Relaxed surfaces of RuV4Cr (P3m1)

Miller indices refer to the conventional cell with roughly a = 4.2 Å, c = 5.1 Å. A slab's termination, or an adsorbate's site, needn't be the most stable one. Unless it was free, the lattice is the bulk crystal's, which may come from another functional.

A (11-20) slab (4 Cr, 4 Ru and 16 V atoms), relaxed in RPBE:
24
Lattice="5.1557 0 0 0 7.3295 0 0 0 20.9075" pbc="T T F"
V 0.9 2.441 7.349
V 3.415 2.46 7.272
V 4.262 4.898 7.332
Cr 1.769 4.862 7.418
V 2.555 7.313 7.365
Ru 5.151 7.327 7.373
Cr 1.752 1.236 9.376
V 4.272 1.232 9.37
V 2.568 3.672 9.391
Ru 5.143 3.661 9.405
V 0.89 6.1 9.393
V 3.414 6.104 9.391
V 2.568 0.007 11.516
V 0.89 2.435 11.514
V 3.414 2.44 11.517
Cr 1.752 4.901 11.531
V 4.272 4.897 11.538
Ru 5.143 7.326 11.503
Cr 1.769 1.197 13.49
V 2.555 3.649 13.542
Ru 5.151 3.662 13.534
V 4.262 1.233 13.576
V 0.9 6.105 13.558
V 3.415 6.125 13.635

A (11-20) slab with CO added as an adsorbate (1 C, 4 Cr, 1 O, 4 Ru and 16 V atoms), relaxed in RPBE with the first 12 atoms held:
26
Lattice="5.1557 0 0 0 7.3295 0 0 0 20.9075" pbc="T T F"
V 3.415 2.46 6.022
V 0.9 2.441 6.099
V 4.262 4.898 6.082
V 2.555 7.313 6.115
Ru 5.151 7.327 6.123
Cr 1.769 4.862 6.168
Cr 1.752 1.236 8.126
V 4.272 1.232 8.12
V 2.568 3.672 8.141
V 0.89 6.1 8.143
V 3.414 6.104 8.141
Ru 5.143 3.661 8.155
V 0.861 2.448 10.246
V 2.577 7.325 10.236
V 3.386 2.431 10.27
Cr 1.774 4.902 10.285
V 4.296 4.883 10.29
Ru 5.148 7.328 10.28
Cr 1.736 1.202 12.265
Ru 0.009 3.633 12.256
V 2.567 3.631 12.279
V 0.99 6.144 12.383
V 3.448 6.085 12.379
V 4.293 1.204 12.492
C 2.616 0.292 13.598
O 3.78 7.263 14.115

A (11-20) slab with CO added as an adsorbate (1 C, 4 Cr, 1 O, 4 Ru and 16 V atoms), relaxed in RPBE with the first 12 atoms held:
26
Lattice="5.1557 0 0 0 7.3295 0 0 0 20.9075" pbc="T T F"
V 3.415 2.46 6.022
V 0.9 2.441 6.099
V 4.262 4.898 6.082
V 2.555 7.313 6.115
Ru 5.151 7.327 6.123
Cr 1.769 4.862 6.168
Cr 1.752 1.236 8.126
V 4.272 1.232 8.12
V 2.568 3.672 8.141
V 0.89 6.1 8.143
V 3.414 6.104 8.141
Ru 5.143 3.661 8.155
Ru 5.155 0.009 10.246
V 3.385 2.436 10.268
V 0.868 2.452 10.271
Cr 1.762 4.903 10.267
V 4.284 4.9 10.291
V 2.583 7.325 10.276
Cr 1.741 1.252 12.345
Ru 0.001 3.651 12.269
V 2.57 3.68 12.282
V 0.906 6.078 12.326
V 4.258 1.28 12.371
V 3.437 6.122 12.391
C 0.645 0.428 13.58
O 4.718 7.027 13.837

A (11-20) slab with CO added as an adsorbate (1 C, 4 Cr, 1 O, 4 Ru and 16 V atoms), relaxed in RPBE with the first 12 atoms held:
26
Lattice="5.1557 0 0 0 7.3295 0 0 0 20.9075" pbc="T T F"
V 3.415 2.46 6.022
V 0.9 2.441 6.099
V 4.262 4.898 6.082
V 2.555 7.313 6.115
Ru 5.151 7.327 6.123
Cr 1.769 4.862 6.168
Cr 1.752 1.236 8.126
V 4.272 1.232 8.12
V 2.568 3.672 8.141
V 0.89 6.1 8.143
V 3.414 6.104 8.141
Ru 5.143 3.661 8.155
V 3.405 2.439 10.242
Ru 5.142 7.323 10.248
V 2.562 0.007 10.282
V 0.883 2.429 10.281
Cr 1.773 4.901 10.283
V 4.286 4.888 10.284
Cr 1.765 1.243 12.263
V 2.535 3.641 12.27
Ru 5.123 3.702 12.263
V 4.218 1.267 12.356
V 0.866 6.087 12.363
V 3.449 6.112 12.478
C 4.653 7.006 13.648
O 0.621 0.376 13.8
